Relaxed structures: amorphous W76Ta24

A learned potential made each cell by melting and quenching, and DFT then relaxed it at 0 K.

A cell of the glass, with its volume free (24 Ta and 76 W atoms), relaxed in r2SCAN:
100
Lattice="11.9427 0 0 0 11.9427 0 0 0 11.9427" pbc="T T T"
W 3.383 10.956 0.024
W 7.433 8.352 0.081
W 3.107 6.131 0.242
W 4.971 1.296 0.379
W 8.444 5.274 0.4
W 5.8 6.061 0.404
W 10.039 9.556 0.468
W 11.873 1.649 0.581
Ta 4.055 3.689 0.587
W 0.832 11.098 0.621
Ta 1.126 3.942 0.914
Ta 11.072 5.891 1.52
Ta 10.123 0.013 1.594
Ta 4.674 8.456 1.593
Ta 7.32 0.903 1.692
W 6.697 3.803 1.704
W 9.95 3.173 1.849
W 0.04 8.896 1.944
W 2.614 1.159 2.029
W 9.226 7.679 2.115
W 7.723 10.05 2.279
W 1.828 6.969 2.418
W 2.45 9.971 2.505
W 4.986 11.245 2.462
W 6.773 6.851 2.686
W 4.431 5.577 2.907
W 0.199 2.053 3.194
W 2.58 3.769 3.226
W 9.021 5.136 3.386
W 4.925 2.052 3.451
W 0.081 4.79 3.635
W 10.19 9.713 3.815
W 0.548 11.448 3.81
Ta 7.84 2.537 3.919
W 11.236 7.224 4.021
W 3.809 8.292 4.049
W 9.406 0.352 4.054
W 6.367 4.743 4.458
Ta 6.243 9.296 4.595
W 3.551 11.107 4.606
W 6.563 0.126 4.687
W 8.354 7.476 4.69
W 2.34 1.608 4.907
W 10.33 3.154 4.862
W 2.418 6.089 4.87
W 0.967 9.14 4.952
W 4.001 3.831 5.552
W 5.144 6.642 5.707
W 11.8 1.291 5.855
W 0.987 3.818 5.89
W 6.248 2.567 6.191
W 10.78 10.835 6.177
W 8.816 1.275 6.347
Ta 8.273 4.301 6.287
Ta 10.457 5.612 6.265
W 8.089 10.238 6.312
W 10.292 8.365 6.384
W 4.26 1.009 6.49
Ta 2.952 8.352 6.639
W 0.741 6.822 6.659
Ta 1.982 11.366 6.834
W 4.982 10.155 6.907
Ta 7.64 7.53 7.27
W 3.112 5.318 7.48
W 6.456 0.29 7.64
W 1.946 2.185 7.89
Ta 10.563 2.976 7.888
W 6.205 4.96 7.859
Ta 0.48 9.346 7.97
W 11.441 0.338 8.237
W 4.929 7.525 8.27
Ta 7.728 2.642 8.583
W 0.409 4.864 8.552
W 8.826 0.021 8.77
Ta 4.64 2.724 8.786
W 10.883 6.995 8.805
W 9.096 4.947 9.069
Ta 9.463 9.293 9.109
W 4.133 0.095 9.207
W 3.214 9.61 9.179
Ta 6.585 9.764 9.236
Ta 2.124 7.098 9.308
Ta 7.167 6.731 9.926
W 1.526 11.499 9.869
W 0.279 2.222 10.037
Ta 4.592 5.369 10
W 2.239 4.123 10.24
W 6.545 0.886 10.309
W 11.922 8.978 10.626
W 10.857 11.551 10.707
W 6.689 3.699 10.889
W 4.729 8.117 10.859
W 10.863 4.289 11.017
W 2.634 1.602 11.146
Ta 9.149 2.135 11.151
W 9.907 7.159 11.272
W 0.59 6.428 11.364
Ta 8.3 11.134 11.369
W 2.208 8.627 11.926
W 5.868 10.623 11.911

A cell of the glass, with its volume free (24 Ta and 76 W atoms), relaxed in r2SCAN:
100
Lattice="11.9415 0 0 0 11.9415 0 0 0 11.9415" pbc="T T T"
W 9.193 8.165 0.026
W 11.829 2.982 0.14
Ta 4.409 8.738 0.294
W 7.577 2.235 0.467
W 3.31 11.815 0.534
W 6.272 6.835 0.631
W 1.794 7.426 0.803
W 2.445 2.302 1.083
W 8.197 5.276 1.112
W 6.991 9.556 1.091
W 0.447 11.92 1.137
W 9.905 1.058 1.273
W 11.126 6.308 1.533
Ta 11.641 9.024 1.468
W 5.307 4.17 1.811
Ta 1.836 4.831 1.833
W 10.16 3.776 1.926
W 7.393 0.212 2.021
W 9.548 10.44 2.036
W 2.407 9.699 2.132
W 3.879 6.776 2.208
W 5.053 1.614 2.443
W 8.376 7.767 2.46
W 4.987 11.022 2.719
W 0.211 2.246 2.786
W 2.365 0.366 3.169
Ta 7.662 3.199 3.227
Ta 5.548 8.565 3.156
W 6.361 5.887 3.486
W 1.411 7.475 3.546
W 2.912 2.937 3.607
W 9.384 5.687 3.727
Ta 0.009 10.989 3.694
Ta 9.399 0.886 3.917
W 10.774 8.026 3.878
W 7.735 10.205 3.986
Ta 0.431 4.731 4.235
W 3.462 5.354 4.248
W 6.494 0.79 4.525
W 2.988 10.104 4.572
Ta 5.434 3.429 5.051
W 10.092 3.481 5.096
W 7.498 7.705 5.127
W 3.804 0.884 5.251
W 0.944 1.901 5.273
Ta 4.066 7.804 5.324
Ta 10.196 10.119 5.559
W 5.746 10.396 5.627
Ta 7.749 5.023 5.733
W 0.959 8.764 6.026
W 10.569 0.931 6.137
W 7.874 2.465 6.232
W 2.89 3.701 6.216
W 1.718 6.215 6.185
W 1.128 11.386 6.199
Ta 10.234 6.827 6.265
W 8.022 11.915 6.484
W 4.911 5.705 6.818
Ta 0.119 3.957 7.011
W 8.172 9.289 7.099
Ta 3.678 10.71 7.181
W 5.429 1.262 7.252
W 5.577 8.573 7.57
W 7.478 6.8 7.803
W 2.954 7.866 7.8
Ta 2.159 1.685 7.92
W 11.335 9.33 8.061
W 9.589 2.372 8.193
W 9.59 5.067 8.245
W 6.964 4.166 8.326
W 11.674 0.492 8.405
W 0.132 6.393 8.481
W 2.455 4.993 8.626
W 6.324 11.011 8.646
Ta 9.257 11.205 8.721
W 1.539 10.484 8.879
W 4.568 3.355 8.986
Ta 9.539 7.911 9.207
Ta 3.99 0.457 9.639
Ta 7.11 1.544 9.609
W 11.814 3.405 9.563
Ta 5.057 6.621 9.562
W 4.11 9.615 9.767
W 6.848 8.842 10.138
W 2.505 7.492 10.227
W 7.861 6.206 10.347
W 2.393 2.985 10.498
W 1.114 0.722 10.628
W 8.907 3.605 10.575
W 10.101 1.246 10.656
Ta 11.835 8.06 10.775
W 10.434 5.674 10.939
W 10.925 10.668 10.944
W 6.298 4.317 10.987
W 1.018 5.399 11.103
W 1.786 9.966 11.445
W 8.326 11.216 11.368
Ta 3.737 5.27 11.614
W 5.776 11.489 11.629
Ta 4.855 2.296 11.671

A cell of the glass, with its volume free (24 Ta and 76 W atoms), relaxed in r2SCAN:
100
Lattice="11.9322 0 0 0 11.9322 0 0 0 11.9322" pbc="T T T"
W 5.614 3.551 0.018
W 4.109 7.916 0.122
W 7.858 1.559 0.402
W 7.407 10.774 0.488
W 1.024 4.325 0.671
Ta 9.966 9.392 0.691
Ta 1.534 9.028 0.758
W 10.68 2.285 1.016
W 4.665 10.49 1.123
W 11.704 6.98 1.182
W 6.827 8.269 1.18
Ta 11.869 11.508 1.154
Ta 5.107 5.946 1.716
W 2.4 6.442 1.663
W 1.404 1.819 1.791
W 10.308 4.91 1.833
W 7.604 5.406 1.931
W 4.133 1.216 2.075
W 9.373 11.817 2.052
W 6.443 3.079 2.432
Ta 3.367 3.833 2.407
Ta 9.184 7.518 2.586
W 2.1 11.066 2.595
W 6.752 0.493 2.782
W 4.272 8.582 2.8
W 9.105 2.543 2.962
W 7.543 9.814 3.315
W 11.549 0.867 3.633
W 1.426 8.306 3.573
Ta 0.235 3.927 3.713
Ta 10.745 9.721 3.687
W 6.585 7.175 3.878
W 11.351 6.633 3.982
Ta 4.335 11.067 3.972
W 3.527 6.488 4.07
Ta 8.87 4.977 4.34
Ta 2.326 1.566 4.441
W 5.689 4.774 4.367
W 9.006 0.215 4.555
W 4.905 2.022 4.745
W 7.447 2.477 5.13
Ta 1.348 10.777 5.065
W 8.972 7.652 5.242
Ta 3.097 4.258 5.325
W 6.566 11.642 5.376
Ta 10.422 2.498 5.633
W 2.951 8.817 5.704
W 5.873 8.999 5.677
W 1.329 6.358 5.875
W 8.703 9.94 6.24
W 10.923 11.406 6.189
W 11.7 8.526 6.29
W 10.477 5.445 6.41
W 7.432 5.905 6.501
Ta 4.578 6.633 6.636
Ta 3.798 11.627 6.648
W 0.908 3.781 6.7
W 0.973 1.133 6.777
W 5.47 3.843 6.933
Ta 8.692 0.793 7.333
W 3.275 2.318 7.284
W 6.067 1.345 7.448
W 8.383 3.624 7.454
W 1.197 10.448 7.758
W 9.603 7.635 7.861
W 4.297 9.297 7.939
W 6.674 10.559 7.894
W 2.982 5.123 8.192
Ta 1.935 7.853 8.193
W 6.855 7.787 8.338
W 10.982 3.333 8.375
W 11.913 5.913 8.493
W 10.095 10.104 8.5
Ta 11.215 0.639 8.733
Ta 6.035 5.128 9.096
W 4.61 0.006 9.216
W 2.098 0.658 9.338
W 8.918 5.502 9.411
W 4.293 7.23 9.517
W 7.001 2.549 9.601
W 4.378 2.859 9.566
W 1.56 3.617 9.643
W 7.66 11.896 9.885
W 9.533 2.331 10.247
Ta 8.361 8.901 10.345
Ta 3.003 9.722 10.307
W 11.074 7.757 10.356
Ta 0.252 10.407 10.39
W 5.775 9.548 10.497
W 1.515 6.6 10.738
W 11.047 4.744 10.932
W 0.325 1.714 11.052
W 6.529 6.639 11.121
W 9.872 11.762 11.242
Ta 3.603 5.124 11.259
W 5.442 0.701 11.637
W 3.017 2.432 11.734
W 8.336 4.04 11.795
W 9.151 6.663 11.895
W 2.485 11.823 11.929

A cell of the glass, with its volume free (24 Ta and 76 W atoms), relaxed in r2SCAN:
100
Lattice="11.924 0 0 0 11.924 0 0 0 11.924" pbc="T T T"
W 10.058 0.35 0.036
W 1.073 5.847 0.136
W 8.12 2.056 0.836
W 3.568 4.697 0.802
W 5.32 1.888 0.861
W 10.756 3.934 0.936
Ta 1.534 11.291 0.905
W 0.157 1.689 0.978
W 2.725 1.864 0.95
W 0.876 8.441 0.973
W 3.652 9.398 1.033
W 5.908 10.746 1.076
W 7.974 6.594 1.169
W 5.101 6.853 1.646
W 10.081 8.64 1.766
Ta 6.106 4.216 1.932
W 8.48 11.219 2.062
Ta 1.569 4.023 2.275
W 11.278 6.098 2.341
W 2.404 6.97 2.382
W 7.355 8.726 2.44
W 11.456 10.792 2.58
W 9.845 1.346 2.76
Ta 3.968 11.797 2.789
Ta 8.714 4.282 2.898
W 6.79 1.384 3.078
W 1.199 1.069 3.349
W 2.048 9.888 3.291
W 4.014 2.574 3.357
W 4.656 8.614 3.471
W 11.371 3.307 3.614
W 9.144 7.038 3.779
W 6.595 6.258 3.858
W 11.906 8.095 3.889
W 6.319 10.669 4.032
Ta 4.021 5.317 4.058
W 9.591 9.931 4.247
W 6.429 3.429 4.686
Ta 1.2 5.7 4.669
Ta 10.974 0.445 5.061
Ta 9.146 2.785 5.164
Ta 2.024 3.246 5.155
W 2.56 7.868 5.183
W 7.465 8.652 5.245
Ta 7.963 0.24 5.331
W 10.679 5.364 5.355
W 2.527 0.682 5.54
W 3.731 10.207 5.476
W 5.252 0.63 5.569
Ta 0.602 10.06 5.725
W 8.277 5.413 5.947
W 5.019 7.733 6.055
Ta 10.186 7.972 6.225
W 4.329 2.995 6.315
W 11.772 2.606 6.418
W 5.808 5.362 6.574
W 3.182 5.519 6.925
W 0.744 7.372 7.078
Ta 9.431 10.46 7.087
Ta 5.838 10.102 7.225
W 7.008 2.721 7.301
W 9.559 1.198 7.432
W 0.258 0.308 7.575
Ta 7.684 7.631 7.615
Ta 9.719 3.81 7.717
Ta 0.603 4.696 7.995
W 2.966 8.419 8.12
Ta 2.85 11.197 8.056
W 2.342 2.546 8.188
W 10.167 6.275 8.281
W 7.161 0.281 8.375
W 4.638 1.173 8.561
Ta 0.325 9.875 8.555
W 4.845 4.159 8.722
W 7.486 4.778 8.856
Ta 5.262 7.171 8.953
Ta 9.986 8.614 9.301
W 11.442 2.174 9.364
W 7.387 9.648 9.405
W 2.66 5.495 9.644
W 9.834 11.413 9.569
W 4.742 9.88 9.942
W 8.846 2.269 9.971
W 0.672 7.442 9.954
W 1.597 0.732 10.284
W 6.326 2.432 10.284
Ta 10.589 4.703 10.287
Ta 7.978 6.902 10.32
W 3.778 2.882 10.645
W 2.171 9.771 10.607
W 1.216 3.492 11.017
W 7.349 11.908 11.137
W 5.591 5.444 11.189
W 3.376 7.414 11.302
W 11.417 9.96 11.317
W 3.997 0.009 11.386
W 8.183 4.395 11.664
W 10.441 6.981 11.669
W 6.154 8.395 11.664
W 8.659 9.512 11.717

A cell of the glass, with its volume free (24 Ta and 76 W atoms), relaxed in r2SCAN:
100
Lattice="11.9267 0 0 0 11.9267 0 0 0 11.9267" pbc="T T T"
Ta 8.114 4.836 0.026
Ta 3.613 7.766 0.149
W 1.345 2.647 0.189
W 6.346 2.766 0.479
W 5.286 5.287 0.486
W 8.058 0.5 0.6
W 3.833 2.05 0.949
W 11.566 4.58 0.887
Ta 2.531 5.263 1.184
W 10.346 11.307 1.176
W 5.587 11.805 1.188
Ta 3.278 10.592 1.364
W 8.955 2.754 1.593
W 0.761 9.729 1.566
W 0.025 7.166 1.745
W 1.224 0.546 1.815
W 7.559 7.162 1.824
W 5.503 8.867 1.788
Ta 9.917 8.805 2.249
W 9.614 5.335 2.379
W 7.006 4.222 2.62
W 2.439 7.782 2.621
Ta 7.732 10.508 2.615
W 4.414 3.658 2.784
W 11.278 2.367 2.918
W 1.863 3.21 2.916
Ta 5.044 6.331 3.012
W 6.511 1.367 3.188
W 3.732 0.99 3.427
W 9.116 0.833 3.497
W 11.343 11.259 3.599
Ta 0.299 5.433 3.654
W 2.121 10.508 3.933
W 5.153 10.748 3.887
W 6.825 8.505 4.208
W 0.37 8.617 4.341
W 7.77 5.926 4.443
W 1.19 1.092 4.514
Ta 10.126 7.158 4.488
W 9.631 3.806 4.65
W 3.008 5.339 4.745
W 3.776 8.529 4.702
W 9.59 9.85 4.894
Ta 5.704 3.882 5.051
W 0.418 3.597 5.427
W 7.525 11.251 5.418
W 7.74 2.153 5.512
W 3.218 2.752 5.569
W 5.589 6.661 5.725
W 5.451 0.849 5.846
W 10.274 0.971 5.981
W 3.11 11.676 6.093
W 0.778 6.369 6.287
W 0.165 10.944 6.257
W 8.143 8.133 6.5
W 10.063 5.588 6.592
Ta 5.42 9.522 6.56
W 7.405 4.889 6.935
W 11.079 8.345 6.946
W 1.04 1.646 7.019
W 3.48 6.952 7.1
W 2.265 9.393 7.055
W 4.676 4.642 7.545
Ta 9.49 10.487 7.507
W 8.949 2.954 7.725
W 2.132 4.343 7.796
W 6.071 2.43 7.918
W 11.449 3.863 7.92
W 7.736 0.435 7.982
W 3.524 1.82 8.163
Ta 6.316 7.053 8.299
Ta 4.702 11.319 8.551
W 1.704 11.609 8.554
W 10.763 0.867 8.683
W 1.543 7.35 8.738
W 11.086 6.538 9.041
W 11.752 9.743 9.012
W 7.016 9.858 8.99
W 8.715 5.591 9.243
Ta 4.237 8.542 9.207
W 9.106 8.395 9.376
W 1.09 2.214 9.578
Ta 6.368 4.388 9.83
W 3.902 5.976 9.895
Ta 8.324 2.192 10.247
W 1.205 4.854 10.321
W 9.348 11.273 10.3
W 5.784 1.1 10.419
Ta 3.736 3.402 10.437
W 10.621 3.934 10.397
W 2.279 9.762 10.464
Ta 3.174 0.534 10.85
Ta 6.653 7.293 10.999
Ta 0.432 11.588 11.076
Ta 5.243 10.105 11.182
W 0.968 7.272 11.279
W 10.955 9.138 11.477
Ta 9.74 6.871 11.747
Ta 10.713 1.685 11.813
W 8.037 9.549 11.902
